Relaxed structures: Sr2NiH5

One point defect at a time was put into Sr2NiH5: H vacancy (site 2 of 2); Sr vacancy; Sr interstitial. The perfect cell has 32 atoms. Its lattice was held, and the atoms relaxed.

Sr2NiH5 (I4mm), relaxed in PBEsol:
{"group": "I4mm", "cell": {"a": 5.171, "c": 7.457}, "sites": [["H", "2a", 0, 0, 0.9847], ["H", "8c", 0.2161, 0.2161, 0.7432], ["Ni", "2a", 0, 0, 0.7647], ["Sr", "4b", 0, 0.5, 0.0007]]}

A neutral H vacancy (site 2 of 2) in Sr2NiH5 (I4mm), 32-atom cell, spin-polarized, relaxed in r2SCAN:
31
Lattice="5.2336 -5.2336 0 5.2336 5.2336 0 0 5.2336 7.5074" pbc="T T T"
H 5.224 -0.009 0.116
H 5.255 5.255 0.139
Ni 5.225 -0.009 1.756
H 4.013 4.013 1.85
Ni 5.158 5.158 1.752
H 4.072 -1.161 1.921
H 6.362 -1.159 1.94
H 4.075 1.129 1.94
H 6.383 1.149 1.904
H 9.515 1.178 2.004
H 6.412 4.281 2.004
Sr 5.233 2.646 3.715
Sr 2.646 5.233 3.715
Sr 5.24 -2.591 3.78
Sr 2.643 0.007 3.78
H 2.604 2.604 3.875
H 7.852 2.618 3.867
Ni 2.618 2.618 5.515
Ni 7.842 2.609 5.509
H 3.755 1.477 5.697
H 6.692 1.459 5.651
H 6.712 3.746 5.708
H 1.477 3.755 5.697
H 3.766 3.766 5.668
H 8.997 3.763 5.659
H 3.746 6.712 5.708
H 6.702 6.702 5.677
Sr 5.222 2.606 7.479
Sr 2.606 5.222 7.479
Sr 7.847 5.219 7.491
Sr 5.219 7.847 7.491

A neutral H vacancy (site 2 of 2) in Sr2NiH5 (I4mm), 32-atom cell, spin-polarized, relaxed in PBEsol:
31
Lattice="5.1708 -5.1708 0 5.1708 5.1708 0 0 5.1708 7.4565" pbc="T T T"
Sr 5.161 -2.598 0.001
Sr 2.573 -0.01 0.001
Sr 7.758 -0.009 0.013
Sr 5.162 2.587 0.013
H 5.162 -0.009 0.107
H 5.189 5.189 0.123
Ni 5.162 -0.009 1.745
Ni 5.09 5.09 1.739
H 3.946 3.946 1.849
H 4.03 -1.14 1.913
H 6.28 -1.139 1.927
H 4.032 1.109 1.927
H 6.296 1.125 1.899
H 9.369 1.176 1.986
H 6.347 4.198 1.986
Sr 2.605 0.009 3.744
Sr 7.787 0 3.681
Sr 0.009 2.605 3.744
Sr 5.171 2.617 3.681
H 2.576 2.576 3.836
H 7.763 2.592 3.834
Ni 2.59 2.59 5.478
Ni 7.752 2.581 5.478
H 3.703 1.477 5.642
H 6.64 1.469 5.635
H 1.477 3.703 5.642
H 3.703 3.703 5.626
H 6.64 3.692 5.635
H 8.866 3.695 5.646
H 3.692 6.64 5.635
H 6.648 6.648 5.64

A neutral Sr vacancy in Sr2NiH5 (I4mm), 32-atom cell, relaxed in r2SCAN:
{"group": "Fmm2", "cell": {"a": 10.467, "b": 10.467, "c": 15.015}, "sites": [["H", "8c", 0, 0.2459, 0.5033], ["H", "8d", 0.2345, 0, 0.7633], ["H", "16e", 0.1046, 0.1607, 0.1275], ["H", "16e", 0.1061, 0.1324, 0.6217], ["H", "16e", 0.1308, 0.1049, 0.8825], ["H", "16e", 0.1628, 0.1061, 0.3819], ["Ni", "8c", 0, 0.2353, 0.6124], ["Ni", "8d", 0.2343, 0, 0.8723], ["Sr", "4a", 0, 0, 0.0185], ["Sr", "4a", 0, 0, 0.4788], ["Sr", "4a", 0, 0, 0.7468], ["Sr", "8b", 0.25, 0.25, 0.0006], ["Sr", "8b", 0.25, 0.25, 0.2501]]}

A neutral Sr vacancy in Sr2NiH5 (I4mm), 32-atom cell, relaxed in PBEsol:
{"group": "Fmm2", "cell": {"a": 10.342, "b": 10.342, "c": 14.913}, "sites": [["H", "8c", 0, 0.2471, 0.5023], ["H", "8d", 0.2359, 0, 0.7625], ["H", "16e", 0.105, 0.1595, 0.1285], ["H", "16e", 0.1079, 0.1305, 0.6217], ["H", "16e", 0.1289, 0.1065, 0.8824], ["H", "16e", 0.1617, 0.1072, 0.3816], ["Ni", "8c", 0, 0.2349, 0.6121], ["Ni", "8d", 0.234, 0, 0.8719], ["Sr", "4a", 0, 0, 0.0183], ["Sr", "4a", 0, 0, 0.4798], ["Sr", "4a", 0, 0, 0.7469], ["Sr", "8b", 0.25, 0.25, 0.0011], ["Sr", "8b", 0.25, 0.25, 0.2506]]}

A neutral Sr interstitial in Sr2NiH5 (I4mm), 32-atom cell, spin-polarized, relaxed in r2SCAN:
{"group": "I4mm", "cell": {"a": 7.401, "c": 15.015}, "sites": [["H", "2a", 0, 0, 0.2476], ["H", "2a", 0, 0, 0.7673], ["H", "4b", 0, 0.5, 0.0044], ["H", "8d", 0, 0.2198, 0.8845], ["H", "8d", 0, 0.2211, 0.3651], ["H", "8d", 0, 0.2774, 0.6207], ["H", "8d", 0, 0.2933, 0.1468], ["Ni", "2a", 0, 0, 0.3554], ["Ni", "2a", 0, 0, 0.8777], ["Ni", "4b", 0, 0.5, 0.1115], ["Sr", "2a", 0, 0, 0.0928], ["Sr", "8c", 0.2289, 0.2289, 0.4868], ["Sr", "8c", 0.2394, 0.2394, 0.75]]}

A neutral Sr interstitial in Sr2NiH5 (I4mm), 32-atom cell, spin-polarized, relaxed in PBEsol:
{"group": "I4mm", "cell": {"a": 7.313, "c": 14.913}, "sites": [["H", "2a", 0, 0, 0.247], ["H", "2a", 0, 0, 0.7667], ["H", "4b", 0, 0.5, 0.0027], ["H", "8d", 0, 0.219, 0.8853], ["H", "8d", 0, 0.2213, 0.3644], ["H", "8d", 0, 0.2768, 0.6186], ["H", "8d", 0, 0.2949, 0.1492], ["Ni", "2a", 0, 0, 0.3556], ["Ni", "2a", 0, 0, 0.8779], ["Ni", "4b", 0, 0.5, 0.1106], ["Sr", "2a", 0, 0, 0.0922], ["Sr", "8c", 0.2282, 0.2282, 0.4876], ["Sr", "8c", 0.2394, 0.2394, 0.7502]]}
